Relaxed structures: Fm-3m BaTe(100) on F-43m GaAs(100)

5 cells of BaTe(100) on 8 of GaAs(100), with [031] along [001]; the film is strained by +1.8% and +1.8% in the plane and −0.2% along its normal. The learned potential PET-MAD placed the film on the substrate, for up to three pairs of terminations. DFT then relaxed up to 6 Å on each side of the interface, with the rest of the substrate held and the rest of the film rigid, and the same atoms of each slab alone.

The interface (64 As, 30 Ba, 64 Ga and 30 Te atoms), relaxed in r2SCAN+rVV10:
188
Lattice="7.9899 7.9899 0 -7.9899 7.9899 0 0 0 56" pbc="T T F"
Ga 0.001 -0.001 7.619
Ga -3.994 3.994 7.619
Ga 3.996 3.994 7.619
Ga 0.001 7.989 7.619
As -0.006 2.286 7.714
As -0.003 5.703 7.714
As -4.001 6.281 7.714
As 3.989 6.281 7.714
As -3.998 9.698 7.714
As 3.992 9.698 7.714
As -0.006 10.276 7.714
As -0.003 13.692 7.714
Ga 1.994 1.995 9.222
Ga -2.001 5.99 9.222
Ga 1.993 5.991 9.221
Ga 5.989 5.99 9.222
Ga -2.002 9.986 9.221
Ga 1.994 9.985 9.222
Ga 5.987 9.986 9.221
Ga 1.993 13.981 9.221
As -2 3.992 10.669
As 1.999 3.991 10.668
As -5.995 7.987 10.669
As -1.996 7.986 10.668
As 1.995 7.987 10.669
As 5.994 7.986 10.668
As -2 11.982 10.669
As 1.999 11.981 10.668
Ga 0 0 12.077
Ga -3.995 3.995 12.077
Ga 0 3.995 12.077
Ga 3.995 3.995 12.077
Ga -3.995 7.99 12.077
Ga 0 7.99 12.077
Ga 3.995 7.99 12.077
Ga 0 11.985 12.077
As 0 1.998 13.489
As -3.995 5.992 13.489
As 0 5.992 13.489
As 3.995 5.992 13.489
As -3.995 9.987 13.489
As 0 9.987 13.489
As 3.995 9.987 13.489
As 0 13.982 13.489
Ga -1.998 1.998 14.901
Ga 1.997 1.997 14.901
Ga -5.992 5.992 14.901
Ga -1.998 5.992 14.901
Ga 1.998 5.992 14.901
Ga 5.992 5.992 14.901
Ga -1.997 9.987 14.901
Ga 1.998 9.987 14.901
As -1.998 3.995 16.314
As 1.998 3.995 16.314
As -5.992 7.99 16.314
As -1.998 7.99 16.314
As 1.997 7.99 16.314
As 5.992 7.99 16.314
As -1.998 11.985 16.314
As 1.997 11.985 16.314
Ga 0 0 17.726
Ga -3.995 3.995 17.726
Ga 0 3.995 17.726
Ga 3.995 3.995 17.726
Ga -3.995 7.99 17.726
Ga 0 7.99 17.726
Ga 3.995 7.99 17.726
Ga 0 11.985 17.726
As 0 1.998 19.139
As -3.995 5.992 19.139
As 0 5.992 19.139
As 3.995 5.992 19.139
As -3.995 9.987 19.139
As 0 9.987 19.139
As 3.995 9.987 19.139
As 0 13.982 19.139
Ga -1.998 1.998 20.551
Ga 1.997 1.997 20.551
Ga -5.992 5.992 20.551
Ga -1.998 5.992 20.551
Ga 1.998 5.992 20.551
Ga 5.992 5.992 20.551
Ga -1.997 9.987 20.551
Ga 1.998 9.987 20.551
As -1.998 3.995 21.963
As 1.998 3.995 21.963
As -5.992 7.99 21.963
As -1.998 7.99 21.963
As 1.997 7.99 21.963
As 5.992 7.99 21.963
As -1.998 11.985 21.963
As 1.997 11.985 21.963
Ga -0.004 11.945 23.35
Ga -3.989 4.009 23.379
Ga -0.01 4.024 23.366
Ga -3.99 8.042 23.371
Ga 0.007 7.99 23.378
Ga 4.002 7.958 23.39
Ga 7.985 7.988 23.371
Ga -4.001 11.964 23.387
As 0.004 2.025 24.743
As -3.989 6.042 24.74
As -0.006 13.938 24.716
As -0.031 6.007 24.808
As 4.011 5.952 24.845
As -4.014 10.007 24.84
As -0.014 9.977 24.795
As 4.043 9.972 24.788
Ga -6.008 6.02 26.106
Ga -1.916 2.029 26.226
Ga 1.929 2.055 26.234
Ga -2.057 6.03 26.227
Ga 1.954 5.951 26.241
Ga 2.014 10.057 26.166
Ga -1.901 13.856 26.233
Ga -2.005 9.973 26.257
Ga 3.973 7.945 27.473
As -6.446 7.982 27.562
As 2.424 12.084 27.571
As -2.193 4.024 27.663
As 6.253 7.913 27.668
As 1.694 8.04 27.705
As 2.206 3.995 27.782
As -1.954 8.005 27.778
As -2.036 11.903 27.84
Ga -0.032 4.551 28.431
Ga -4.266 7.919 28.395
Ga 0.279 11.656 28.38
Ba -3.541 4.385 30.675
Ba -0.483 14.401 30.684
Te -0.212 5.929 30.764
Ba -1.927 9.524 30.826
Te 1.101 10.988 30.928
Ba 1.506 2.845 31.044
Te -4.855 7.654 31.031
Ba 2.936 7.719 30.978
Te 6.132 9.473 31.115
Te 4.478 4.681 31.182
Te -3.518 4.557 34.364
Ba -0.317 6.106 34.379
Te 2.827 7.795 34.433
Te -1.869 9.321 34.381
Ba 1.265 10.999 34.436
Te -0.255 14.196 34.357
Te 1.343 2.941 34.47
Ba 4.543 4.591 34.494
Ba -5.05 7.725 34.487
Ba 6.088 9.366 34.466
Ba 1.302 2.967 37.923
Ba -3.491 4.565 37.923
Te 4.498 4.565 37.923
Te -0.295 6.163 37.923
Te -5.089 7.761 37.923
Ba 2.901 7.761 37.923
Ba -1.894 9.359 37.923
Te 6.096 9.359 37.923
Te 1.302 10.957 37.923
Ba -0.296 14.153 37.923
Te 1.302 2.967 41.425
Te -3.491 4.565 41.425
Ba 4.498 4.565 41.425
Ba -0.295 6.163 41.425
Ba -5.089 7.761 41.425
Te 2.901 7.761 41.425
Te -1.894 9.359 41.425
Ba 6.096 9.359 41.425
Ba 1.302 10.957 41.425
Te -0.296 14.153 41.425
Ba 1.311 2.97 44.934
Ba -3.483 4.568 44.934
Te 4.502 4.57 44.913
Te -0.292 6.168 44.913
Te -5.086 7.766 44.913
Ba 2.909 7.764 44.934
Ba -1.885 9.362 44.934
Te 6.1 9.364 44.913
Te 1.306 10.962 44.913
Ba -0.287 14.156 44.934
Ba 4.506 4.563 48.316
Ba -0.288 6.161 48.316
Ba -5.082 7.759 48.316
Ba 6.104 9.357 48.316
Ba 1.31 10.955 48.316
Te 1.309 2.969 48.395
Te -3.485 4.566 48.395
Te 2.907 7.762 48.395
Te -1.887 9.36 48.395
Te -0.289 14.154 48.395

The strained slab of Fm-3m BaTe(100) alone (30 Ba and 30 Te atoms), relaxed in r2SCAN+rVV10:
60
Lattice="7.9899 7.9899 0 -7.9899 7.9899 0 0 0 30.72" pbc="T T F"
Te 4.505 4.566 6.638
Te -0.289 6.162 6.637
Te -5.083 7.76 6.637
Te 6.102 9.36 6.637
Te 1.307 10.958 6.638
Ba 1.307 2.966 6.719
Ba -3.487 4.563 6.72
Ba 2.908 7.756 6.719
Ba -1.886 9.357 6.718
Ba -0.288 14.152 6.718
Te 1.304 2.969 10.122
Te -3.489 4.568 10.123
Ba 4.505 4.564 10.1
Ba -0.29 6.158 10.101
Ba -5.086 7.759 10.1
Te 2.903 7.763 10.123
Te -1.891 9.362 10.123
Ba 6.1 9.359 10.1
Ba 1.302 10.953 10.101
Te -0.294 14.156 10.122
Ba 1.301 2.966 13.611
Ba -3.493 4.564 13.611
Te 4.497 4.564 13.611
Te -0.297 6.162 13.611
Te -5.091 7.76 13.611
Ba 2.899 7.76 13.611
Ba -1.895 9.358 13.611
Te 6.095 9.358 13.611
Te 1.301 10.956 13.611
Ba -0.297 14.152 13.611
Te 1.301 2.966 17.113
Te -3.493 4.564 17.113
Ba 4.497 4.564 17.113
Ba -0.297 6.162 17.113
Ba -5.091 7.76 17.113
Te 2.899 7.76 17.113
Te -1.895 9.358 17.113
Ba 6.095 9.358 17.113
Ba 1.301 10.956 17.113
Te -0.297 14.152 17.113
Ba 1.309 2.969 20.622
Ba -3.485 4.567 20.622
Te 4.5 4.569 20.601
Te -0.294 6.167 20.601
Te -5.088 7.765 20.601
Ba 2.907 7.763 20.622
Ba -1.887 9.361 20.622
Te 6.098 9.363 20.601
Te 1.304 10.961 20.601
Ba -0.289 14.155 20.622
Ba 4.505 4.562 24.004
Ba -0.289 6.16 24.004
Ba -5.083 7.758 24.004
Ba 6.103 9.356 24.004
Ba 1.309 10.954 24.004
Te 1.308 2.967 24.083
Te -3.486 4.565 24.083
Te 2.906 7.761 24.083
Te -1.888 9.359 24.083
Te -0.29 14.153 24.083

The interface (64 As, 30 Ba, 64 Ga and 30 Te atoms), relaxed in r2SCAN+rVV10:
188
Lattice="7.9899 7.9899 0 -7.9899 7.9899 0 0 0 57.6" pbc="T T F"
As 0.002 5.972 7.212
As -3.993 9.967 7.212
As 3.997 9.967 7.212
As 0.002 13.962 7.212
Ga -1.498 5.989 8.997
Ga 1.494 5.989 9.004
Ga -5.493 9.984 8.997
Ga -2.501 9.984 9.004
Ga 2.497 9.984 8.997
Ga 5.489 9.984 9.004
Ga -1.498 13.979 8.997
Ga 1.494 13.979 9.004
As -1.999 3.994 10.323
As 1.998 3.991 10.325
As -5.993 7.989 10.323
As -1.997 7.986 10.325
As 1.996 7.989 10.323
As 5.993 7.986 10.325
As -1.998 11.984 10.323
As 1.998 11.981 10.325
Ga 0 0.022 11.756
Ga -3.995 4.017 11.756
Ga -0.001 3.974 11.755
Ga 3.995 4.017 11.756
Ga -3.996 7.969 11.755
Ga 0 8.012 11.756
Ga 3.994 7.969 11.755
Ga -0.001 11.964 11.755
As 0 1.998 13.171
As -3.995 5.992 13.171
As 0 5.992 13.171
As 3.995 5.992 13.171
As -3.995 9.987 13.171
As 0 9.987 13.171
As 3.995 9.987 13.171
As 0 13.982 13.171
Ga -1.998 1.998 14.584
Ga 1.997 1.997 14.584
Ga -5.992 5.992 14.584
Ga -1.998 5.992 14.584
Ga 1.998 5.992 14.584
Ga 5.992 5.992 14.584
Ga -1.997 9.987 14.584
Ga 1.998 9.987 14.584
As -1.998 3.995 15.996
As 1.998 3.995 15.996
As -5.992 7.99 15.996
As -1.998 7.99 15.996
As 1.997 7.99 15.996
As 5.992 7.99 15.996
As -1.998 11.985 15.996
As 1.997 11.985 15.996
Ga 0 0 17.408
Ga -3.995 3.995 17.408
Ga 0 3.995 17.408
Ga 3.995 3.995 17.408
Ga -3.995 7.99 17.408
Ga 0 7.99 17.408
Ga 3.995 7.99 17.408
Ga 0 11.985 17.408
As 0 1.998 18.821
As -3.995 5.992 18.821
As 0 5.992 18.821
As 3.995 5.992 18.821
As -3.995 9.987 18.821
As 0 9.987 18.821
As 3.995 9.987 18.821
As 0 13.982 18.821
Ga -1.998 1.998 20.233
Ga 1.997 1.997 20.233
Ga -5.992 5.992 20.233
Ga -1.998 5.992 20.233
Ga 1.998 5.992 20.233
Ga 5.992 5.992 20.233
Ga -1.997 9.987 20.233
Ga 1.998 9.987 20.233
As -1.998 3.995 21.646
As 1.998 3.995 21.646
As -5.992 7.99 21.646
As -1.998 7.99 21.646
As 1.997 7.99 21.646
As 5.992 7.99 21.646
As -1.998 11.985 21.646
As 1.997 11.985 21.646
Ga 0 0 23.058
Ga -3.995 3.995 23.058
Ga 0 3.995 23.058
Ga 3.995 3.995 23.058
Ga -3.995 7.99 23.058
Ga 0 7.99 23.058
Ga 3.995 7.99 23.058
Ga 0 11.985 23.058
As 3.978 9.972 24.404
As 0.035 2.007 24.483
As -3.957 6.011 24.453
As 0.002 5.994 24.479
As 4.025 5.989 24.48
As -3.959 10.002 24.501
As -0.15 9.969 24.467
As -0.013 13.982 24.467
Ga 1.908 9.881 25.687
Ga -2.019 2.026 25.815
Ga -5.976 6.004 25.817
Ga -1.977 6.025 25.917
Ga 2.009 5.986 25.866
Ga -5.929 9.997 25.916
Ga -1.976 13.965 25.947
Ga -2.067 10.091 26.088
As 2.178 11.86 26.962
As -2.058 3.988 27.294
As -6.043 7.962 27.311
As 1.991 7.991 27.258
As 5.865 8.052 27.272
As 2.081 4.035 27.356
As -2.095 7.952 27.474
As -1.717 12.116 27.58
Ga -0.113 0.839 28.327
Ga -0.027 3.367 28.405
Ga 4.13 4.835 28.439
Ga -4.182 7.005 28.509
Ga 0.023 8.547 28.558
Ga 3.935 8.689 28.702
Ga 3.948 11.335 28.66
Ga 0.933 11.987 28.981
As -5.008 5.269 30.041
As 3.392 6.517 30.089
As 0.516 10.064 30.297
As -0.122 2.147 30.471
Te 4.952 5.934 32.188
Ba 1.63 4.226 32.419
Ba 2.957 9.142 32.407
Ba 0.265 15.479 32.473
Te -0.054 7.269 32.646
Te -4.654 9.068 32.594
Te -1.731 2.606 32.659
Ba -3.213 5.877 32.705
Ba -1.564 10.532 32.653
Te 1.515 12.286 32.903
Te 1.666 4.244 36
Te 3.245 9.026 36.006
Te 0.007 15.44 36.014
Ba -1.54 2.638 36.106
Te -3.155 5.824 36.137
Ba 4.812 5.875 36.051
Ba 0.044 7.429 36.06
Ba -4.758 9.041 36.056
Te -1.591 10.668 36.111
Ba 1.632 12.229 36.175
Te -1.563 2.649 39.57
Ba 1.633 4.246 39.57
Ba -3.161 5.844 39.57
Te 4.829 5.844 39.57
Te 0.035 7.442 39.57
Te -4.759 9.04 39.57
Ba 3.231 9.04 39.57
Ba -1.563 10.638 39.57
Te 1.633 12.236 39.57
Ba 0.035 15.432 39.57
Ba -1.563 2.649 43.072
Te 1.633 4.246 43.072
Te -3.161 5.844 43.072
Ba 4.829 5.844 43.072
Ba 0.035 7.442 43.072
Ba -4.759 9.04 43.072
Te 3.231 9.04 43.072
Te -1.563 10.638 43.072
Ba 1.633 12.236 43.072
Te 0.035 15.432 43.072
Te -1.559 2.653 46.56
Ba 1.641 4.249 46.581
Ba -3.152 5.847 46.581
Te 4.833 5.849 46.56
Te 0.039 7.447 46.56
Te -4.755 9.045 46.56
Ba 3.239 9.043 46.581
Ba -1.555 10.641 46.581
Te 1.637 12.241 46.56
Ba 0.043 15.435 46.581
Ba -1.555 2.646 49.963
Te 1.64 4.248 50.042
Te -3.154 5.846 50.042
Ba 4.837 5.842 49.963
Ba 0.043 7.44 49.963
Ba -4.751 9.038 49.963
Te 3.238 9.042 50.042
Te -1.556 10.64 50.042
Ba 1.641 12.234 49.963
Te 0.042 15.433 50.042
